Relaxed structures from a DFT study of these cases:
- an O vacancy with added 2 F near the interface of amorphous HfO2 on amorphous In3GaZn2O8
- an O vacancy near the interface of amorphous HfO2 on amorphous In3GaZn2O8

They can include metastable forms and reference structures, such as a clean host or a free molecule. Learned potentials proposed many of the starting structures, and made any amorphous part.

A periodic cell (Ga10Hf40In30O160Zn20), relaxed in r2SCAN:
260
Lattice="11 0 0 0 11 0 0 0 26.6804" pbc="T T T"
O 4.326 5.812 0.323
In 1.693 9.3 0.306
O 5.002 10.976 0.512
Ga 0.806 4.109 0.724
O 3.447 8.302 0.719
O 10.438 5.446 0.869
In 9.607 1.851 0.962
Zn 4.949 1.795 1.095
O 0.298 7.822 1.15
O 7.016 5.416 1.384
O 7.433 9.68 1.461
Zn 6.912 7.507 1.571
In 9.634 9.395 1.829
O 0.52 2.681 1.933
O 1.904 5.085 1.945
O 0.706 10.234 1.936
In 4.769 9.536 2.009
Zn 5.772 4.105 2.053
In 3.623 6.538 2.105
O 8.772 7.445 2.222
Zn 7.204 0.432 2.273
In 1.744 1.005 2.27
O 3.487 2.159 2.446
In 8.828 5.25 2.363
Ga 0.681 6.462 2.403
O 9.231 0.414 2.482
O 6.34 2.256 2.49
O 9.069 3.191 2.764
O 5.314 7.654 2.806
O 3.084 10.431 3.048
Zn 3.018 3.843 3.306
O 4.61 5.007 3.343
O 2.067 7.348 3.275
O 5.769 10.706 3.543
O 10.535 5.782 3.668
Zn 4.285 0.916 3.84
In 1.528 9.229 3.817
Zn 7.623 2.462 3.946
In 10.938 3.519 3.993
O 10.321 9.159 3.964
O 0.671 1.329 4.252
O 7.868 5.593 4.272
In 9.912 0.183 4.533
In 9.14 7.418 4.52
In 5.736 6.507 4.648
O 1.854 3.908 4.82
O 7.957 0.686 4.932
O 7.184 8.053 4.958
In 6.603 9.927 5.341
O 3.489 1.37 5.482
O 7.022 3.071 5.692
O 9.763 3.641 5.681
O 3.816 6.864 5.721
Ga 8.052 4.633 5.871
O 1.852 9.168 5.869
In 1.526 1.305 6.229
In 2.586 5.228 6.265
O 6.248 5.443 6.362
O 4.714 9.7 6.368
O 10.688 0.088 6.514
O 9.839 7.915 6.46
Ga 3.383 8.408 6.62
Ga 4.221 0.412 6.893
Zn 5.456 3.555 6.88
Zn 0.228 9.17 6.936
In 7.611 1.423 6.959
O 7.464 10.351 7.21
O 5.546 1.542 7.423
O 3.77 4.158 7.537
O 8.741 5.316 7.477
O 0.969 5.554 7.472
In 10.52 4.003 7.694
O 2.682 0.36 7.868
O 0.83 2.319 7.939
Ga 9.101 7.082 7.881
O 9.053 2.308 8.105
Zn 6.431 6.016 8.151
O 2.97 8.067 8.431
In 10.312 0.579 8.569
O 7.516 7.579 8.731
O 6.329 4.023 8.802
O 0.487 9.732 8.837
Zn 1.379 6.698 8.994
In 7.015 9.691 9.103
O 10.351 7.029 9.249
Zn 5.4 1.296 9.433
Zn 2.09 2.027 9.388
In 2.597 9.912 9.466
In 4.332 4.426 9.577
O 4.905 10.372 9.596
O 7.264 1.151 9.728
O 9.056 10.03 9.734
In 8.003 3.33 9.778
O 10.022 4.241 9.81
O 5.324 6.373 9.758
O 3.973 2.422 9.905
O 2.661 5.642 10.194
Ga 10.49 8.781 10.255
O 10.432 1.222 10.521
O 2.273 0.496 10.742
In 3.75 7.351 10.67
O 1.275 7.928 10.712
Ga 9.774 5.914 10.773
In 6.983 7.061 11.027
O 6.579 9.081 11.139
O 1.642 3.003 11.185
O 7.981 5.258 11.166
In 8.545 0.558 11.265
O 9.14 7.663 11.329
In 10.603 3.052 11.63
O 3.468 9.144 11.59
Ga 5.093 10.124 11.576
O 8.487 2.688 11.789
Zn 0.742 0.378 11.864
In 3.544 1.937 11.951
O 4.046 4.081 12.077
In 2.037 4.843 12.08
O 10.81 9.678 12.062
O 5.407 0.887 12.228
O 10.861 5.259 12.165
O 5.248 6.812 12.455
In 1.365 8.338 12.778
Zn 8.09 4.244 12.917
O 8.042 10.663 13.03
In 9.123 8.782 13.11
O 10.797 1.497 13.164
Ga 4.979 5.148 13.212
O 2.272 6.488 13.417
O 2.596 0.987 13.57
O 5.181 9.848 13.653
O 6.407 4.16 13.759
O 1.214 3.899 13.932
O 10.685 7.559 13.918
Zn 5.813 8.021 13.94
O 7.671 7.646 14.001
Hf 6.356 0.408 14.2
Zn 3.374 10.367 14.35
O 9.262 4.633 14.4
Hf 0.071 5.644 14.378
Zn 9.785 0.714 14.706
Hf 1.181 2.038 14.689
O 2.248 8.773 14.696
O 4.331 5.313 14.969
O 5.224 1.946 15.062
O 8.076 0.429 15.389
Hf 3.12 6.965 15.369
O 0.484 10.941 15.384
Zn 8.311 6.716 15.517
O 10.432 2.42 15.685
Hf 5.84 3.914 15.729
O 4.891 7.974 15.66
O 1.526 5.84 15.934
O 2.478 2.4 16.213
O 5.839 10.763 16.151
O 7.512 2.82 16.348
O 10.034 5.983 16.258
O 3.115 10.748 16.298
Hf 9.28 3.898 16.407
O 6.982 5.455 16.362
Hf 1.374 9.742 16.66
Hf 4.355 1.234 16.822
O 7.662 7.953 17.017
Hf 5.824 8.935 17.172
Hf 7.809 0.939 17.31
O 4.696 3.421 17.321
O 2.52 7.834 17.309
O 10.818 8.305 17.377
O 0.134 4.109 17.608
O 9.504 10.693 17.649
Hf 0.647 6.435 17.687
Hf 2.017 3.326 17.9
O 8.636 4.646 18.214
O 5.959 1.287 18.293
O 9.241 2.071 18.273
Hf 7.095 6.024 18.328
Hf 9.049 8.819 18.316
O 5.324 7.387 18.407
O 4.514 9.897 18.517
O 7.243 10.039 18.499
O 1.309 10.669 18.477
O 3.378 1.903 18.664
O 2.206 5.17 18.74
O 0.908 2.133 19.12
Hf 10.501 0.559 19.229
O 5.996 4.827 19.344
Hf 3.609 8.143 19.328
Hf 5.253 3.007 19.419
Hf 10.057 3.667 19.433
O 10.691 5.861 19.517
O 8.369 7.189 19.473
O 1.486 7.705 19.729
O 10.024 9.485 19.995
Hf 5.932 10.708 20.02
Hf 2.529 0.669 20.071
O 6.843 2.437 20.488
Hf 1.547 5.765 20.638
O 4.542 1.04 20.71
O 9.847 1.929 20.714
O 8.739 4.501 20.748
O 3.639 6.6 20.658
O 2.749 9.694 20.708
O 5.138 9.053 20.904
O 0.669 0.176 21.006
O 0.504 3.981 21.044
O 4.312 3.686 21.136
Hf 9.317 6.349 21.131
Hf 0.728 9.071 21.173
O 7.371 10.678 21.375
O 2.33 1.918 21.712
O 0.127 6.973 21.886
Hf 7.504 3.465 21.981
Hf 0.348 2.13 22.077
O 8.046 7.62 22.073
Hf 4.431 5.489 22.197
O 6.444 5.192 22.371
O 2.295 5.604 22.526
Hf 4.174 2.154 22.649
Hf 3.953 9.121 22.56
Hf 8.238 9.531 22.645
O 2.001 8.554 22.798
O 10.254 9.397 22.796
O 4.2 0.03 23.096
O 8.879 5.386 23.105
O 4.864 7.35 23.242
O 6.221 2.34 23.254
O 8.94 2.595 23.254
O 4.098 4.06 23.64
O 0.64 0.658 23.741
O 0.475 3.224 23.814
Hf 7.264 6.605 23.774
Hf 1.412 6.863 23.786
O 7.281 8.662 24.244
O 8.647 10.902 24.253
Hf 9.767 4.16 24.495
O 3.28 1.864 24.584
Hf 7.567 1.678 24.665
Hf 10.54 10.245 24.691
O 10.973 5.893 24.846
O 3.795 9.167 24.806
O 6.149 0.198 24.946
O 5.785 5.803 24.998
O 2.848 6.288 25.027
Hf 4.122 0.089 25.232
O 0.608 8.476 25.237
Hf 1.216 1.863 25.305
O 8.052 3.513 25.447
O 8.421 6.34 25.514
Hf 3.865 4.351 25.612
Hf 4.527 7.398 25.602
Hf 7.304 9.873 26.076
O 10.823 0.567 26.208
O 10.604 3.131 26.194
Hf 10.125 7.097 26.24
O 9.3 9.099 26.243
O 2.162 3.539 26.27
Zn 6.903 4.811 26.257
O 2.356 0.261 26.384
O 7.94 0.971 26.628
O 6.081 8.274 26.577
O 5.258 3.326 26.657
